Relaxed structures: Sr2CuInO3S

In Sr2CuInO3S, every Sr atom was replaced by Ca, Ba or Pb. Each began in the structure of Sr2CuInO3S, and the atoms and the lattice relaxed within its symmetry.

Sr2CuInO3S (P4/nmm), relaxed in PBEsol (GPAW):
{"group": "P4/nmm", "origin": 2, "cell": {"a": 4.075, "c": 15.365}, "sites": [["Cu", "2a", 0.25, 0.75, 0], ["In", "2c", 0.25, 0.25, 0.2993], ["O", "2c", 0.25, 0.25, 0.4352], ["O", "4f", 0.25, 0.75, 0.274], ["S", "2c", 0.25, 0.25, 0.0839], ["Sr", "2c", 0.25, 0.25, 0.5875], ["Sr", "2c", 0.25, 0.25, 0.8252]]}

Sr2CuInO3S (P4/nmm), relaxed in SG4 (VASP):
{"group": "P4/nmm", "origin": 2, "cell": {"a": 4.082, "c": 15.333}, "sites": [["Cu", "2a", 0.25, 0.75, 0], ["In", "2c", 0.25, 0.25, 0.2984], ["O", "2c", 0.25, 0.25, 0.435], ["O", "4f", 0.25, 0.75, 0.273], ["S", "2c", 0.25, 0.25, 0.0831], ["Sr", "2c", 0.25, 0.25, 0.5879], ["Sr", "2c", 0.25, 0.25, 0.8264]]}

Ca2CuInO3S (P4/nmm), unstable to distortion according to a learned potential, relaxed in PBEsol (GPAW):
{"group": "P4/nmm", "origin": 2, "cell": {"a": 4.021, "c": 14.725}, "sites": [["Ca", "2c", 0.25, 0.25, 0.5846], ["Ca", "2c", 0.25, 0.25, 0.8207], ["Cu", "2a", 0.25, 0.75, 0], ["In", "2c", 0.25, 0.25, 0.2983], ["O", "2c", 0.25, 0.25, 0.4398], ["O", "4f", 0.25, 0.75, 0.2715], ["S", "2c", 0.25, 0.25, 0.0889]]}

Ca2CuInO3S (P4/nmm), unstable to distortion according to a learned potential, relaxed in r2SCAN (VASP):
{"group": "P4/nmm", "origin": 2, "cell": {"a": 4.039, "c": 14.875}, "sites": [["Ca", "2c", 0.25, 0.25, 0.5843], ["Ca", "2c", 0.25, 0.25, 0.8191], ["Cu", "2a", 0.25, 0.75, 0], ["In", "2c", 0.25, 0.25, 0.2988], ["O", "2c", 0.25, 0.25, 0.4393], ["O", "4f", 0.25, 0.75, 0.2734], ["S", "2c", 0.25, 0.25, 0.089]]}

Ba2CuInO3S (P4/nmm), relaxed in PBEsol (GPAW):
{"group": "P4/nmm", "origin": 2, "cell": {"a": 4.151, "c": 16.196}, "sites": [["Ba", "2c", 0.25, 0.25, 0.5886], ["Ba", "2c", 0.25, 0.25, 0.8289], ["Cu", "2a", 0.25, 0.75, 0], ["In", "2c", 0.25, 0.25, 0.3011], ["O", "2c", 0.25, 0.25, 0.4306], ["O", "4f", 0.25, 0.75, 0.2773], ["S", "2c", 0.25, 0.25, 0.0767]]}

Ba2CuInO3S (P4/nmm), relaxed in r2SCAN (VASP):
{"group": "P4/nmm", "origin": 2, "cell": {"a": 4.177, "c": 16.331}, "sites": [["Ba", "2c", 0.25, 0.25, 0.5877], ["Ba", "2c", 0.25, 0.25, 0.8275], ["Cu", "2a", 0.25, 0.75, 0], ["In", "2c", 0.25, 0.25, 0.3016], ["O", "2c", 0.25, 0.25, 0.4306], ["O", "4f", 0.25, 0.75, 0.2785], ["S", "2c", 0.25, 0.25, 0.0769]]}

Pb2CuInO3S (P4/nmm), unstable to distortion according to a learned potential, relaxed in PBEsol (GPAW):
{"group": "P4/nmm", "origin": 2, "cell": {"a": 4.111, "c": 15.111}, "sites": [["Cu", "2a", 0.25, 0.75, 0], ["In", "2c", 0.25, 0.25, 0.293], ["O", "2c", 0.25, 0.25, 0.4345], ["O", "4f", 0.25, 0.75, 0.2702], ["Pb", "2c", 0.25, 0.25, 0.584], ["Pb", "2c", 0.25, 0.25, 0.8302], ["S", "2c", 0.25, 0.25, 0.0828]]}

Pb2CuInO3S (P4/nmm), unstable to distortion according to a learned potential, relaxed in r2SCAN (VASP):
{"group": "P4/nmm", "origin": 2, "cell": {"a": 4.138, "c": 15.289}, "sites": [["Cu", "2a", 0.25, 0.75, 0], ["In", "2c", 0.25, 0.25, 0.2936], ["O", "2c", 0.25, 0.25, 0.4344], ["O", "4f", 0.25, 0.75, 0.2723], ["Pb", "2c", 0.25, 0.25, 0.5829], ["Pb", "2c", 0.25, 0.25, 0.8278], ["S", "2c", 0.25, 0.25, 0.0826]]}

Pb2CuInO3S (P4/nmm), unstable to distortion according to a learned potential, relaxed in SG4 (VASP):
{"group": "P4/nmm", "origin": 2, "cell": {"a": 4.118, "c": 15.048}, "sites": [["Cu", "2a", 0.25, 0.75, 0], ["In", "2c", 0.25, 0.25, 0.2918], ["O", "2c", 0.25, 0.25, 0.4341], ["O", "4f", 0.25, 0.75, 0.269], ["Pb", "2c", 0.25, 0.25, 0.5849], ["Pb", "2c", 0.25, 0.25, 0.8318], ["S", "2c", 0.25, 0.25, 0.0822]]}

Ca2CuInO3S (P4/nmm), held on the lattice of Sr2CuInO3S, relaxed in HSE06 (VASP):
{"group": "P4/nmm", "origin": 2, "cell": {"a": 4.096, "c": 15.577}, "sites": [["Ca", "2c", 0.25, 0.25, 0.5797], ["Ca", "2c", 0.25, 0.25, 0.8114], ["Cu", "2a", 0.25, 0.75, 0], ["In", "2c", 0.25, 0.25, 0.3037], ["O", "2c", 0.25, 0.25, 0.4395], ["O", "4f", 0.25, 0.75, 0.2792], ["S", "2c", 0.25, 0.25, 0.0902]]}

Ca2CuInO3S (P4/nmm), held on the lattice of Sr2CuInO3S, relaxed in PBEsol (GPAW):
{"group": "P4/nmm", "origin": 2, "cell": {"a": 4.075, "c": 15.365}, "sites": [["Ca", "2c", 0.25, 0.25, 0.5807], ["Ca", "2c", 0.25, 0.25, 0.8153], ["Cu", "2a", 0.25, 0.75, 0], ["In", "2c", 0.25, 0.25, 0.3015], ["O", "2c", 0.25, 0.25, 0.4395], ["O", "4f", 0.25, 0.75, 0.275], ["S", "2c", 0.25, 0.25, 0.0875]]}

Ca2CuInO3S (P4/nmm), held on the lattice of Sr2CuInO3S, relaxed in r2SCAN (VASP):
{"group": "P4/nmm", "origin": 2, "cell": {"a": 4.097, "c": 15.54}, "sites": [["Ca", "2c", 0.25, 0.25, 0.5805], ["Ca", "2c", 0.25, 0.25, 0.8134], ["Cu", "2a", 0.25, 0.75, 0], ["In", "2c", 0.25, 0.25, 0.3025], ["O", "2c", 0.25, 0.25, 0.4392], ["O", "4f", 0.25, 0.75, 0.2774], ["S", "2c", 0.25, 0.25, 0.0882]]}
